Relaxed structures from a DFT study of the reaction Ru(CH2CHCHCH2)(PhEt)* → Ru(cyclo[C(CHCH3)CHCHCHCHCH])(CH2CHCHCH2)* + H* on Ru(0001) precovered with 10.1 H per nm²

They can include metastable forms and reference structures, such as a clean host or a free molecule. Learned potentials proposed many of the starting structures, and made any amorphous part.

A slab (H16Ru100), relaxed in rev-vdW-DF2 with the first 50 atoms held:
116
Lattice="13.5531 0 0 -6.7765 11.7373 0 0 0 25" pbc="T T F"
Ru 0 1.565 6
Ru 2.711 1.565 6
Ru 5.421 1.565 6
Ru 8.132 1.565 6
Ru 10.842 1.565 6
Ru -1.355 3.912 6
Ru 1.355 3.912 6
Ru 4.066 3.912 6
Ru 6.777 3.912 6
Ru 9.487 3.912 6
Ru -2.711 6.26 6
Ru 0 6.26 6
Ru 2.711 6.26 6
Ru 5.421 6.26 6
Ru 8.132 6.26 6
Ru -4.066 8.607 6
Ru -1.355 8.607 6
Ru 1.355 8.607 6
Ru 4.066 8.607 6
Ru 6.776 8.607 6
Ru -5.421 10.955 6
Ru -2.711 10.955 6
Ru 0 10.955 6
Ru 2.711 10.955 6
Ru 5.421 10.955 6
Ru 1.355 0.782 8.138
Ru 4.066 0.782 8.138
Ru 6.777 0.782 8.138
Ru 9.487 0.782 8.138
Ru 12.198 0.782 8.138
Ru 0 3.13 8.138
Ru 2.711 3.13 8.138
Ru 5.421 3.13 8.138
Ru 8.132 3.13 8.138
Ru 10.843 3.13 8.138
Ru -1.355 5.477 8.138
Ru 1.355 5.477 8.138
Ru 4.066 5.477 8.138
Ru 6.777 5.477 8.138
Ru 9.487 5.477 8.138
Ru -2.711 7.825 8.138
Ru 0 7.825 8.138
Ru 2.711 7.825 8.138
Ru 5.421 7.825 8.138
Ru 8.132 7.825 8.138
Ru -4.066 10.172 8.138
Ru -1.355 10.172 8.138
Ru 1.355 10.172 8.138
Ru 4.066 10.172 8.138
Ru 6.777 10.172 8.138
Ru 6.775 3.917 10.249
Ru -4.07 8.606 10.249
Ru 0.001 1.564 10.262
Ru 2.711 1.565 10.265
Ru 5.42 1.566 10.262
Ru 8.133 1.565 10.265
Ru 10.844 1.564 10.265
Ru -1.355 3.913 10.265
Ru 1.357 3.912 10.262
Ru 4.07 3.911 10.271
Ru 9.483 3.913 10.271
Ru -2.713 6.262 10.271
Ru 0.001 6.259 10.265
Ru 2.715 6.256 10.261
Ru 5.429 6.261 10.261
Ru 8.126 6.263 10.261
Ru -1.355 8.606 10.265
Ru 1.359 8.606 10.268
Ru 4.071 8.605 10.256
Ru 6.779 8.6 10.261
Ru -5.418 10.952 10.271
Ru -2.712 10.956 10.262
Ru 0.001 10.954 10.271
Ru 2.714 10.952 10.268
Ru 5.427 10.953 10.261
Ru 5.458 3.142 12.343
Ru 8.095 3.146 12.342
Ru 4.101 5.493 12.346
Ru 6.777 5.474 12.321
Ru 9.458 5.495 12.343
Ru -2.742 7.848 12.341
Ru 5.428 7.822 12.322
Ru 8.136 7.828 12.32
Ru -4.06 10.134 12.342
Ru 6.781 10.133 12.345
Ru 1.355 0.759 12.393
Ru 4.087 0.77 12.389
Ru 6.781 0.801 12.363
Ru 9.466 0.791 12.392
Ru 12.197 0.761 12.391
Ru 0 3.13 12.388
Ru 2.731 3.143 12.394
Ru 10.822 3.144 12.395
Ru -1.377 5.488 12.395
Ru 1.374 5.489 12.391
Ru -0.017 7.839 12.392
Ru 2.749 7.819 12.363
Ru 4.088 10.143 12.363
Ru -1.37 10.159 12.363
Ru 1.356 10.172 12.392
H 5.405 0.009 13.431
H 8.131 0.02 13.439
H 1.361 2.344 13.415
H 12.193 2.343 13.414
H 4.087 2.366 13.414
H 9.461 2.372 13.422
H 0 4.701 13.414
H 2.738 4.713 13.425
H 10.813 4.713 13.43
H 1.375 7.037 13.414
H -1.387 7.052 13.421
H -0.021 9.381 13.438
H 2.76 9.361 13.428
H -4.07 11.71 13.414
H 4.082 11.725 13.413
H 6.774 11.704 13.423
